Relaxed structures: amorphous La45Si40Al15 oxynitride with 37% N

A learned potential made each cell by melting and quenching, and set its density. DFT then relaxed only the atoms.

A cell of the glass (Al5La14N17O29Si13), relaxed in r2SCAN:
78
Lattice="10.3803 0 0 0 10.3803 0 0 0 10.3803" pbc="T T T"
O 2.502 1.936 0.167
N 1.203 7.071 0.501
La 5.804 1.443 0.685
Al 6.879 8.575 0.958
Si 9.853 1.668 1.219
N 3.583 8.384 1.237
O 0.597 0.414 1.517
N 8.207 1.765 1.558
La 0.404 5.132 1.631
Al 1.959 1.621 1.839
N 8.117 4.72 1.814
La 5.159 5.098 1.751
O 6.901 7.03 1.845
Si 2.294 7.42 1.796
O 6.291 9.895 1.942
N 0.465 2.742 2.236
N 2.809 5.864 2.431
Si 7.805 3.168 2.471
O 6.145 2.987 2.609
O 3.389 1.488 2.784
Si 7.937 6.114 2.753
O 9.445 6.768 2.888
N 1.414 8.199 3.112
O 9.103 9.273 3.069
La 4.054 9.63 3.385
Si 10.123 8.156 3.577
Si 10.305 2.847 3.865
N 8.591 2.89 3.987
Si 3.472 6.062 3.983
La 7.75 0.432 4.085
O 4.458 7.38 4.051
O 4.532 4.838 4.19
O 7.352 5.886 4.238
O 0.381 4.42 4.303
O 5.527 0.558 4.642
O 0.544 1.757 4.831
La 4.606 2.589 4.874
Al 1.807 8.037 4.993
N 2.372 6.306 5.253
N 10.307 8.053 5.299
Si 1.263 5.078 5.561
N 2.637 9.485 5.667
O 2.276 3.814 5.91
La 8.321 4.348 5.911
La 5.89 6.833 5.945
O 8.64 0.151 6.299
La 0.562 0.143 6.416
O 6.354 3.149 6.514
N 0.152 5.567 6.731
Si 9.788 7.166 6.717
O 5.832 8.882 6.784
O 3.6 1.969 7.092
N 8.148 6.912 7.107
Si 2.645 3.218 7.377
La 3.939 9.987 7.466
O 5.83 5.687 7.955
O 0.092 8.04 7.989
La 7.591 9.49 7.999
O 3.469 4.432 8.143
Al 6.636 2.796 8.245
N 1.22 2.881 8.183
O 8.322 3.557 8.241
O 1.574 0.189 8.727
La 1.763 6.264 8.71
O 6.459 1.108 8.801
O 3.298 8.141 8.831
Al 9.94 3.402 8.927
Si 4.838 4.916 8.997
La 7.857 5.941 9.328
Si 1.371 1.661 9.39
N 5.763 3.695 9.71
O 10.109 4.966 9.711
N 10.125 1.864 9.943
O 5.729 8.42 9.951
N 4.254 6.042 10.123
Si 4.21 7.775 10.156
O 8.315 8.474 10.268
La 0.229 9.066 10.327

A cell of the glass (Al5La14N17O29Si13), relaxed in r2SCAN:
78
Lattice="10.3803 0 0 0 10.3803 0 0 0 10.3803" pbc="T T T"
O 9.701 1.113 0.045
Si 2.841 1.508 0.115
Al 3.455 9.151 0.417
N 6.802 10.327 0.488
Si 7.182 4.169 0.555
N 4.476 1.387 0.773
O 2.433 7.669 0.819
Al 8.112 1.298 0.851
La 8.603 6.967 1.058
O 10.316 8.805 1.051
O 8.665 4.584 1.262
La 4.772 6.471 1.292
O 2.036 2.232 1.419
Si 5.428 0.158 1.576
O 6.136 4.134 1.858
Si 1.165 7.999 1.853
N 4.537 9.135 1.896
La 1.029 4.446 2.101
O 0.366 6.602 2.154
O 8.691 1.722 2.474
La 0.594 0.647 2.617
O 3.26 5.153 2.759
La 4.247 2.785 2.954
O 5.762 0.737 3.153
O 7.259 6.981 3.153
N 1.527 8.855 3.262
La 7.853 3.816 3.59
O 2.693 1.253 3.988
O 10.1 4.479 4.091
O 4.833 7.039 4.133
La 3.84 9.416 4.12
Al 3.611 5.794 4.368
Si 6.454 6.912 4.573
N 6.084 2.928 4.834
Al 6.173 1.156 4.977
O 0.072 0.566 5.107
N 6.743 5.496 5.439
O 2.243 6.36 5.35
La 0.554 8.167 5.417
N 4.01 4.434 5.519
O 6.63 8.285 5.607
Si 10.218 4.15 5.667
N 7.743 0.512 5.783
O 9.134 2.884 5.847
O 4.763 0.543 5.865
O 1.32 3.497 5.933
Si 5.664 4.176 5.946
Si 9.295 1.218 6.055
La 2.449 1.285 6.28
Al 2.446 4.825 6.332
O 2.376 9.296 6.276
Si 7.467 9.413 6.563
N 9.966 5.471 6.68
O 8.837 8.608 6.922
O 9.911 1.146 7.591
La 7.762 6.39 7.646
N 5.843 3.876 7.678
O 5.289 6.428 7.844
O 0.922 7.614 7.924
La 3.428 7.715 7.899
O 6.668 9.797 8.003
N 2.032 5.226 8.051
Si 0.486 6.028 8.053
Si 5.38 5.099 8.835
La 5.577 1.786 8.878
N 2.893 2.484 9.029
La 9.746 3.06 9.192
O 9.729 5.922 9.225
La 0.039 9.641 9.193
Si 2.613 4.176 9.322
O 7.728 8.125 9.589
N 4.822 8.622 9.609
Si 6.449 9.142 9.59
N 4.027 4.957 9.879
N 6.686 5.477 9.953
N 7.471 2.7 10.148
O 1.232 4.217 10.247
N 2.201 10.329 10.152

A cell of the glass (Al4La15N17O29Si13), relaxed in r2SCAN:
78
Lattice="10.4304 0 0 0 10.4304 0 0 0 10.4304" pbc="T T T"
Si 1.354 3.315 0.113
La 8.502 3.174 0.231
Al 6.831 0.54 0.385
N 0.172 2.142 0.371
Si 9.995 5.896 0.357
O 3.384 6.965 0.447
N 0.479 7.301 0.671
La 4.602 2.909 1.087
O 7.189 9.42 1.269
La 4.298 9.145 1.368
O 2.233 3.479 1.533
N 6.81 1.907 1.615
N 9.373 5.024 1.71
La 7.109 6.613 1.923
N 10.063 9.806 1.865
La 2.045 5.777 2.004
Si 0.562 8.42 1.953
O 2.133 8.996 2.279
La 1.092 1.126 2.435
O 5.522 4.959 2.428
O 3.779 1.056 2.551
Al 8.429 9.681 2.585
O 5.453 8.04 3.149
Si 7.195 1.919 3.268
Si 9.305 4.457 3.294
N 0.51 7.316 3.277
O 8.323 3.139 3.397
O 8.356 8.14 3.585
O 0.404 3.896 3.717
N 7.974 0.52 3.904
Si 3.983 1.486 4.125
N 5.63 2.171 4.29
O 2.758 5.118 4.275
N 8.705 5.642 4.325
Si 9.573 7.12 4.254
N 2.495 2.414 4.558
La 5.17 5.292 4.605
Si 1.704 3.945 4.752
N 0.675 0.233 4.947
La 1.973 8.487 4.88
La 6.218 9.223 5.066
N 3.601 0.228 5.231
Al 9.273 0.433 5.371
Si 2.032 1.052 5.593
O 4.66 7.33 5.697
N 10.309 7.438 5.776
O 6.889 3.977 5.857
Si 5.867 2.73 5.965
O 8.433 9.427 6.098
O 1.143 4.252 6.245
O 4.471 3.427 6.431
O 9.167 1.51 6.761
La 8.903 4.91 6.768
Si 9.3 8.216 6.85
O 6.269 1.526 6.983
O 2.929 8.643 7.141
O 1.979 1.389 7.186
O 8.066 7.129 7.208
Si 4.324 7.766 7.234
O 5.489 8.862 7.633
Al 7.818 1.722 7.883
La 2.884 4.211 7.896
La 3.911 0.342 8.193
N 3.979 6.504 8.282
N 9.958 8.79 8.297
O 8.136 3.406 8.398
La 0.184 0.618 8.849
La 1.607 7.733 9.024
La 7.65 8.44 9.187
N 7.974 0.706 9.401
O 2.571 2.701 9.57
O 2.325 9.838 9.604
Si 4.538 6.303 9.879
O 4.627 4.693 10.034
N 0.789 4.871 9.993
O 8.579 6.276 10.057
O 5.108 0.47 10.317
O 5.827 7.196 10.356

A cell of the glass (Al5La14N17O29Si13), relaxed in r2SCAN:
78
Lattice="10.3803 0 0 0 10.3803 0 0 0 10.3803" pbc="T T T"
N 1.278 9.859 0.144
O 1.602 4.938 0.245
La 7.578 6.199 0.42
La 3.92 5.238 0.589
O 8.214 4.083 0.968
O 2.953 7.939 1.081
La 5.396 9.031 1.161
Si 4.753 1.664 1.403
O 4.625 3.277 1.621
Al 1.534 0.471 1.656
O 3.168 1.166 1.695
O 5.604 6.745 1.699
N 0.012 1.524 1.772
La 10.359 4.08 1.816
O 8.458 8.084 1.822
N 5.705 0.903 2.58
Al 2.263 8.03 2.733
O 3.304 5.454 2.96
O 1.459 9.675 3.033
Si 9.544 1.452 3.294
O 8.919 2.955 3.461
O 3.797 8.55 3.546
N 1.089 6.893 3.552
N 8.345 0.324 3.888
N 1.232 4 3.943
La 9.205 8.132 3.882
Si 6.621 0.671 3.984
La 4.013 2.946 4.007
Si 2.005 5.523 4.027
La 5.179 6.521 4.212
O 5.604 4.424 4.386
N 0.513 1.364 4.525
Si 1.461 10.341 4.593
O 5.856 9.662 4.687
O 7.693 6.485 4.768
Si 4.218 9.454 4.878
N 6.206 1.877 5.143
La 7.723 3.924 5.108
N 3.038 0.273 5.157
Si 0.898 2.943 5.246
O 0.597 9.19 5.401
N 2.809 5.698 5.554
O 4.233 8.348 6.1
N 2.396 2.985 6.227
N 9.939 3.114 6.3
Al 7.809 6.699 6.535
La 9.384 0.436 6.62
La 2.016 7.621 6.649
Si 5.974 1.769 6.802
O 8.18 8.383 6.81
Si 2.611 4.606 6.924
Al 2.802 1.294 6.957
O 8.803 5.391 7.038
O 6.201 6.141 7.123
O 6.178 3.388 7.348
O 1.218 0.57 7.402
N 4.642 0.893 7.406
O 7.204 0.99 7.533
Si 9.974 4.339 7.481
N 1.09 5.195 7.689
La 6.03 9.04 7.758
Si 5.494 4.85 7.945
N 3.844 4.881 8.043
O 9.547 3.661 8.913
O 2.952 1.761 8.959
O 9.178 0.685 9.133
Si 4.217 0.76 9.119
O 1.917 7.541 9.093
La 0.744 1.829 9.405
Al 0.936 6.013 9.397
N 3.917 9.449 9.408
O 6.098 4.831 9.475
La 7.501 2.582 9.737
O 6.861 8.435 9.798
O 9.777 6.707 9.877
Si 2.485 8.782 10.066
N 5.381 1.226 10.259
La 9.377 9.043 10.278

A cell of the glass (Al5La15N18O29Si13), relaxed in r2SCAN:
80
Lattice="10.4883 0 0 0 10.4883 0 0 0 10.4883" pbc="T T T"
La 5.741 1.88 0.078
O 9.541 5.537 0.132
N 1.348 7.184 0.117
La 10.424 9.222 0.204
N 2.695 2.217 0.328
Al 1.025 3.051 0.537
N 7.829 8.907 0.592
Si 2.813 7.975 0.729
O 5.696 5.927 0.812
N 2.43 9.677 0.856
Si 0.39 6.086 1.053
O 5.611 10.404 1.435
O 1.208 4.662 1.459
O 10.352 2.313 1.638
Si 7.171 9.986 1.723
La 3.819 4.679 1.795
La 7.654 6.739 1.829
N 7.925 1.005 1.912
O 5.517 3.191 1.921
N 3.303 7.305 2.173
N 10.087 6.797 2.374
O 10.304 10.197 2.383
Si 9.537 1.161 2.482
La 3.806 10.042 2.917
O 7.022 8.995 3.084
O 7.76 4.815 3.517
La 6.852 2.491 3.645
La 10.312 4.153 3.864
Al 3.222 7.046 3.909
La 0.359 8.385 3.876
N 9.395 1.834 4.051
O 2.498 0.885 4.256
O 1.938 5.846 4.346
O 4.744 6.271 4.44
N 3.79 3.807 4.481
O 5.186 1.29 4.611
O 2.809 8.597 4.591
Si 7.483 8.875 4.671
Al 3.616 2.023 4.937
Si 7.702 5.523 5.015
N 7.572 7.208 4.981
N 8.967 9.605 5.02
Si 9.2 0.79 5.392
Si 2.473 4.65 5.36
Si 4.786 4.895 5.405
O 9.166 5.227 5.638
O 6.297 9.446 5.627
O 1.264 3.689 5.699
N 6.407 4.751 5.959
O 7.963 1.459 6.276
O 10.463 0.852 6.442
La 2.067 10.169 6.43
O 0.797 8.08 6.521
N 3.522 5.242 6.61
La 5.425 7.487 6.608
O 3.505 1.735 6.684
La 9.217 7.568 7.024
La 5.817 0.884 7.051
N 3.58 8.695 7.518
Al 6.625 4.503 7.946
O 10.378 5.957 8.221
La 2.162 6.811 8.183
La 9.498 1.637 8.381
O 5.598 3.095 8.361
La 3.031 3.203 8.427
O 8.336 4.163 8.543
N 6.05 6.149 8.531
O 6.012 9.146 8.522
O 9.064 9.284 8.626
Si 4.371 9.175 8.947
Si 9.778 4.75 9.136
O 7.382 0.844 9.186
N 4.033 0.322 9.338
O 1.158 0.45 9.328
N 0.396 3.477 9.335
Al 7.505 9.565 9.407
O 3.733 5.161 9.794
Si 5.009 6.272 9.846
N 4.086 7.805 9.997
Si 2.58 0.561 10.26

A cell of the glass (Al5La14N17O29Si13), relaxed in r2SCAN:
78
Lattice="10.3803 0 0 0 10.3803 0 0 0 10.3803" pbc="T T T"
Al 9.288 1.048 0.104
N 9.707 6.103 0.271
La 4.545 10.062 0.492
La 7.094 3.387 0.593
O 5.344 4.812 0.568
O 4.015 7.535 0.566
O 2.45 0.878 0.869
Al 7.714 8.88 0.888
La 3.322 3.343 0.96
O 0.802 3.949 1.038
Si 2.651 6.691 0.992
N 1.397 7.629 1.605
O 9.27 8.706 1.638
Al 9.992 7.122 1.824
N 9.577 1.439 1.855
O 5.067 1.906 1.898
N 6.208 9 1.875
O 3.206 5.635 2.199
Al 0.156 2.92 2.32
La 5.619 6.593 2.29
La 0.924 9.909 2.437
O 7.165 4.924 3.048
O 1.761 2.563 3.086
Si 4.885 1.411 3.49
N 9.599 6.489 3.531
Si 5.811 9.488 3.452
N 4.055 10.148 3.464
N 9.618 3.741 3.63
La 1.495 5.513 3.845
Si 8.629 5.08 3.921
N 6.364 0.66 3.961
La 8.498 1.551 4.075
N 5.964 8.019 4.333
N 4.114 2.6 4.408
O 9.906 10.032 4.446
Si 2.447 2.339 4.609
N 2.099 8.258 4.658
Si 3.054 9.674 4.801
N 1.97 0.667 5.179
O 3.462 6.006 5.394
O 1.767 3.521 5.522
La 5.694 4.716 5.616
N 8.141 5.244 5.591
La 8.877 7.667 5.704
Si 0.328 0.205 5.801
Si 2.918 7.475 5.919
Si 5.727 8.25 5.981
N 4.063 8.93 6.202
O 9.77 1.478 6.275
O 7.049 9.096 6.467
O 5.721 6.857 6.826
O 0.158 9.364 6.861
O 6.742 2.719 7.068
O 4.664 1.271 7.316
O 2.169 7.059 7.306
La 8.925 3.642 7.367
La 2.35 4.425 7.593
N 4.658 4.194 7.817
Al 4.077 10.056 7.766
Si 5.304 2.641 7.964
La 7.242 0.383 8.066
O 9.077 7.25 8.23
O 0.233 4.471 8.732
O 5.423 9.43 8.766
La 0.896 8.318 8.877
N 2.688 9.997 8.892
O 7.598 5.126 9.073
La 5.258 6.301 9.084
O 2.274 2.439 9.215
O 8.572 2.282 9.43
O 5.661 2.146 9.502
Si 8.476 6.442 9.517
Si 1.929 0.908 9.659
O 0.364 0.373 9.756
N 2.2 5.717 10.022
Si 0.614 5.056 10.208
O 8.003 10.212 10.18
O 7.338 7.35 10.348
